Relaxed crystal structures

TiO(IO3)2 (Cmc21), relaxed in r2SCAN+rVV10:
{"group": "Cmc2_1", "cell": {"a": 10.173, "b": 8.062, "c": 7.186}, "sites": [["Ti", "4a", 0, 0.0054, 0], ["I", "8b", 0.2416, 0.3062, 0.2344], ["O", "4a", 0, 0.0753, 0.2329], ["O", "8b", 0.1369, 0.1678, 0.5429], ["O", "8b", 0.1378, 0.1701, 0.9266], ["O", "8b", 0.1695, 0.4918, 0.7357]]}

Fe3TiO6 (R3), relaxed in r2SCAN+rVV10:
{"group": "R3", "cell": {"a": 5.034, "c": 13.752}, "sites": [["Ti", "3a", 0, 0, 0.147], ["Fe", "3a", 0, 0, 0.3526], ["Fe", "3a", 0, 0, 0.6446], ["Fe", "3a", 0, 0, 0.8563], ["O", "9b", 0.308, 0.0004, 0.2486], ["O", "9b", 0.6818, 0.9837, 0.752]]}

Mn3TiO6 (R3), relaxed in r2SCAN+rVV10:
{"group": "R3", "cell": {"a": 5.106, "c": 13.36}, "sites": [["Mn", "3a", 0, 0, 0.278], ["Mn", "3a", 0, 0, 0.7844], ["Mn", "3a", 0, 0, 0.4994], ["Ti", "3a", 0, 0, 0.0042], ["O", "9b", 0.0605, 0.348, 0.0728], ["O", "9b", 0.6646, 0.9447, 0.5701]]}

Cr2TiO6 (P21), relaxed in r2SCAN+rVV10:
{"group": "P2_1", "cell": {"a": 5.697, "b": 4.369, "c": 7.224, "beta": 100.33}, "sites": [["Ti", "2a", 0.5859, 0, 0.8402], ["Cr", "2a", 0.0823, 0.0126, 0.8346], ["Cr", "2a", 0.7461, 0.0216, 0.4759], ["O", "2a", 0.8049, 0.2184, 0.7118], ["O", "2a", 0.302, 0.2579, 0.7269], ["O", "2a", 0.9671, 0.2848, 0.3893], ["O", "2a", 0.477, 0.2772, 0.3933], ["O", "2a", 0.1295, 0.2844, 0.0476], ["O", "2a", 0.6426, 0.2854, 0.0524]]}

Ni5I2O12 (P1), relaxed in r2SCAN+rVV10:
{"group": "P1", "cell": {"a": 5.035, "b": 7.389, "c": 5.407, "alpha": 84.45, "beta": 90.28, "gamma": 90.02}, "sites": [["I", "1a", 0, 0.158, 0.316], ["I", "1a", 0.499, 0.6358, 0.843], ["Ni", "1a", -0.0033, 0.3427, 0.7194], ["Ni", "1a", 0.5003, 0.8491, 0.2341], ["Ni", "1a", 0.0035, 0.6356, 0.3099], ["Ni", "1a", 0.4971, 0.1441, 0.8222], ["Ni", "1a", -0.0011, 0.8442, 0.7109], ["O", "1a", 0.2851, 0.2302, 0.5185], ["O", "1a", 0.861, 0.3896, 0.3556], ["O", "1a", 0.8368, 0.0901, 0.6469], ["O", "1a", 0.1397, 0.9082, 0.3597], ["O", "1a", 0.1743, 0.2243, 0.0199], ["O", "1a", 0.691, 0.0815, 0.1606], ["O", "1a", 0.8009, 0.7334, 1.0123], ["O", "1a", 0.3566, 0.885, 0.8631], ["O", "1a", 0.3532, 0.596, 0.1632], ["O", "1a", 0.6395, 0.4062, 0.8401], ["O", "1a", 0.682, 0.7309, 0.5416], ["O", "1a", 0.1718, 0.5911, 0.6796]]}

Mn2TiO6 (P1), relaxed in r2SCAN+rVV10:
{"group": "P1", "cell": {"a": 5.639, "b": 4.366, "c": 7.181, "alpha": 90.16, "beta": 101.28, "gamma": 89.85}, "sites": [["Mn", "1a", 0.586, 0.01, 0.835], ["Mn", "1a", 0.083, 0.0132, 0.8378], ["Mn", "1a", 0.7482, 0.0162, 0.4789], ["Ti", "1a", 0.4184, 0.504, 0.1578], ["Mn", "1a", 0.9121, 0.5143, 0.1575], ["Ti", "1a", 0.2541, 0.5147, 0.5246], ["O", "1a", 0.804, 0.2216, 0.7145], ["O", "1a", 0.3076, 0.2476, 0.7316], ["O", "1a", 0.9679, 0.2785, 0.3834], ["O", "1a", 0.4785, 0.2731, 0.3894], ["O", "1a", 0.1281, 0.2858, 0.0446], ["O", "1a", 0.6431, 0.2865, 0.0434], ["O", "1a", 0.1875, 0.7182, 0.2763], ["O", "1a", 0.6963, 0.76, 0.2648], ["O", "1a", 0.0225, 0.788, 0.6087], ["O", "1a", 0.5344, 0.7848, 0.6075], ["O", "1a", 0.8618, 0.7849, 0.9415], ["O", "1a", 0.36, 0.7963, 0.9387]]}

Mn2TiO6 (P1), relaxed in r2SCAN+rVV10:
{"group": "P1", "cell": {"a": 5.659, "b": 4.302, "c": 7.243, "alpha": 90.29, "beta": 101.28, "gamma": 90.06}, "sites": [["Mn", "1a", 0.586, 0.01, 0.832], ["Mn", "1a", 0.09, 0.0123, 0.8316], ["Mn", "1a", 0.7524, 0.009, 0.4873], ["Mn", "1a", 0.2584, 0.5038, 0.5191], ["Ti", "1a", 0.4219, 0.5072, 0.1618], ["Ti", "1a", 0.9186, 0.5155, 0.1589], ["O", "1a", 0.8083, 0.2228, 0.7154], ["O", "1a", 0.3134, 0.2533, 0.7298], ["O", "1a", 0.9797, 0.2746, 0.3962], ["O", "1a", 0.4774, 0.2732, 0.396], ["O", "1a", 0.1392, 0.2838, 0.0436], ["O", "1a", 0.6433, 0.2799, 0.0489], ["O", "1a", 0.2033, 0.7217, 0.291], ["O", "1a", 0.6962, 0.7665, 0.2695], ["O", "1a", 0.0287, 0.7712, 0.6119], ["O", "1a", 0.5374, 0.7708, 0.613], ["O", "1a", 0.8666, 0.7936, 0.9414], ["O", "1a", 0.3635, 0.7941, 0.9399]]}

Mn2TiO6 (Pm), relaxed in r2SCAN+rVV10:
{"group": "Pm", "cell": {"a": 4.503, "b": 2.889, "c": 13.755, "beta": 89.89}, "sites": [["Mn", "1a", 0, 0, 0], ["Mn", "1b", 0.0711, 0.5, 0.1783], ["Mn", "1a", 0.5699, 0, 0.3318], ["Mn", "1b", 0.0687, 0.5, 0.487], ["Ti", "1a", 0.5712, 0, 0.6485], ["Ti", "1b", 0.4981, 0.5, 0.8393], ["O", "1a", 0.2511, 0, 0.1104], ["O", "1b", 0.3801, 0.5, 0.2696], ["O", "1a", 0.2589, 0, 0.4252], ["O", "1b", 0.3521, 0.5, 0.5862], ["O", "1a", 0.3175, 0, 0.7705], ["O", "1b", 0.2042, 0.5, 0.9414], ["O", "1b", 0.8174, 0.5, 0.0678], ["O", "1a", 0.8723, 0, 0.2376], ["O", "1b", 0.757, 0.5, 0.3943], ["O", "1a", 0.8756, 0, 0.5493], ["O", "1b", 0.7508, 0.5, 0.7175], ["O", "1a", 0.7203, 0, 0.9009]]}

Mn3TiO6 (R3), relaxed in r2SCAN+rVV10:
{"group": "R3", "cell": {"a": 5.03, "c": 14.06}, "sites": [["Mn", "3a", 0, 0, 0], ["Mn", "3a", 0, 0, 0.2078], ["Mn", "3a", 0, 0, 0.4875], ["Ti", "3a", 0, 0, 0.6931], ["O", "9b", 0.0074, 0.3788, 0.2647], ["O", "9b", 0.0392, 0.6838, 0.7532]]}

Cr3TiO6 (P1), relaxed in r2SCAN+rVV10:
{"group": "P1", "cell": {"a": 5.438, "b": 5.369, "c": 5.372, "alpha": 55.05, "beta": 54.89, "gamma": 54.92}, "sites": [["Ti", "1a", 0.149, 0.149, 0.149], ["Cr", "1a", 0.3441, 0.3401, 0.3485], ["Cr", "1a", 0.6559, 0.6463, 0.6574], ["Cr", "1a", 0.8511, 0.8338, 0.8585], ["O", "1a", 0.5619, 0.9338, 0.2575], ["O", "1a", 0.2482, 0.5626, 0.946], ["O", "1a", 0.9442, 0.2409, 0.5642], ["O", "1a", 0.4459, 0.0544, 0.7534], ["O", "1a", 0.7384, 0.441, 0.0671], ["O", "1a", 0.054, 0.7406, 0.4537]]}
